Relaxed structures from a DFT study of the etch step CHF3(g) → CHF2 (on 2 Ru) + F (on 1 Al and 1 Ru) (CHF3 breaking its C-F bond) on bare RuAl(110)

They can include metastable forms and reference structures, such as a clean host or a free molecule. Learned potentials proposed many of the starting structures, and made any amorphous part.

A slab (Al32CF3HRu32, net moment 0.1 μB), relaxed in r2SCAN+rVV10 with the first 32 atoms held:
69
Lattice="11.9071 0 0 -5.9535 8.4196 0 0 0 22.5" pbc="T T F"
Al 1.488 0 6
Al 4.465 0 6
Al 7.442 0 6
Al 10.419 0 6
Ru 0 2.105 6
Ru 2.977 2.105 6
Ru 5.954 2.105 6
Ru 8.93 2.105 6
Al -1.488 4.21 6
Al 1.488 4.21 6
Al 4.465 4.21 6
Al 7.442 4.21 6
Ru -2.977 6.315 6
Ru 0 6.315 6
Ru 2.977 6.315 6
Ru 5.954 6.315 6
Ru 0 0 8.105
Ru 2.977 0 8.105
Ru 5.954 0 8.105
Ru 8.93 0 8.105
Al -1.488 2.105 8.105
Al 1.488 2.105 8.105
Al 4.465 2.105 8.105
Al 7.442 2.105 8.105
Ru -2.977 4.21 8.105
Ru 0 4.21 8.105
Ru 2.977 4.21 8.105
Ru 5.954 4.21 8.105
Al -4.465 6.315 8.105
Al -1.488 6.315 8.105
Al 1.488 6.315 8.105
Al 4.465 6.315 8.105
Al 1.489 0 10.19
Al 4.464 0 10.19
Al 7.443 0 10.19
Al 10.417 0 10.19
Ru -0.001 2.105 10.194
Ru 2.976 2.106 10.193
Ru 5.954 2.104 10.194
Ru 8.931 2.106 10.193
Al -1.487 4.21 10.189
Al 1.488 4.21 10.19
Al 4.464 4.21 10.191
Al 7.442 4.21 10.191
Ru -2.976 6.314 10.193
Ru 0 6.315 10.194
Ru 2.975 6.314 10.193
Ru 5.954 6.316 10.193
Ru -0.001 0.001 12.291
Ru 2.976 -0.001 12.294
Ru 5.954 0 12.29
Ru 8.93 0.001 12.293
Al -1.489 2.105 12.286
Al 1.488 2.103 12.283
Al 4.464 2.105 12.28
Al 7.443 2.107 12.283
Ru -2.97 4.211 12.291
Ru 0 4.21 12.292
Ru 2.971 4.21 12.292
Ru 5.953 4.21 12.296
Al -4.465 6.313 12.281
Al -1.488 6.317 12.284
Al 1.489 6.316 12.286
Al 4.463 6.315 12.279
H 5.955 4.222 14.526
C 5.863 4.329 15.626
F 4.678 3.872 16.037
F 5.972 5.614 15.977
F 6.828 3.635 16.234

A slab (Al32CF3HRu32, net moment 0.1 μB), relaxed in r2SCAN+rVV10 with the first 32 atoms held:
69
Lattice="11.9071 0 0 -5.9535 8.4196 0 0 0 22.5" pbc="T T F"
Al 1.488 0 6
Al 4.465 0 6
Al 7.442 0 6
Al 10.419 0 6
Ru 0 2.105 6
Ru 2.977 2.105 6
Ru 5.954 2.105 6
Ru 8.93 2.105 6
Al -1.488 4.21 6
Al 1.488 4.21 6
Al 4.465 4.21 6
Al 7.442 4.21 6
Ru -2.977 6.315 6
Ru 0 6.315 6
Ru 2.977 6.315 6
Ru 5.954 6.315 6
Ru 0 0 8.105
Ru 2.977 0 8.105
Ru 5.954 0 8.105
Ru 8.93 0 8.105
Al -1.488 2.105 8.105
Al 1.488 2.105 8.105
Al 4.465 2.105 8.105
Al 7.442 2.105 8.105
Ru -2.977 4.21 8.105
Ru 0 4.21 8.105
Ru 2.977 4.21 8.105
Ru 5.954 4.21 8.105
Al -4.465 6.315 8.105
Al -1.488 6.315 8.105
Al 1.488 6.315 8.105
Al 4.465 6.315 8.105
Al 1.488 0 10.188
Al 4.465 0 10.19
Al 7.441 0 10.188
Al 10.42 0 10.19
Ru 0 2.106 10.194
Ru 2.975 2.106 10.191
Ru 5.955 2.106 10.192
Ru 8.931 2.106 10.194
Al -1.488 4.209 10.188
Al 1.492 4.21 10.198
Al 4.465 4.21 10.196
Al 7.439 4.21 10.197
Ru -2.976 6.313 10.194
Ru 0 6.313 10.194
Ru 2.975 6.314 10.192
Ru 5.955 6.312 10.192
Ru 0.005 0.003 12.293
Ru 8.924 0.002 12.289
Al 1.49 2.111 12.282
Al 4.464 2.092 12.266
Al 7.44 2.109 12.281
Al 10.419 2.099 12.285
Ru -2.97 4.209 12.293
Ru -0.01 4.21 12.293
Ru 2.984 4.211 12.305
Ru 5.948 4.212 12.304
Al -1.489 6.32 12.285
Al 1.489 6.309 12.282
Al 4.465 6.327 12.266
Al 7.442 6.311 12.282
Ru -2.982 8.417 12.291
Ru 0.005 8.417 12.291
F 3.373 4.08 15.313
F 5.553 4.082 15.291
F 4.467 5.904 15.753
C 4.468 4.579 15.908
H 4.48 4.31 16.965
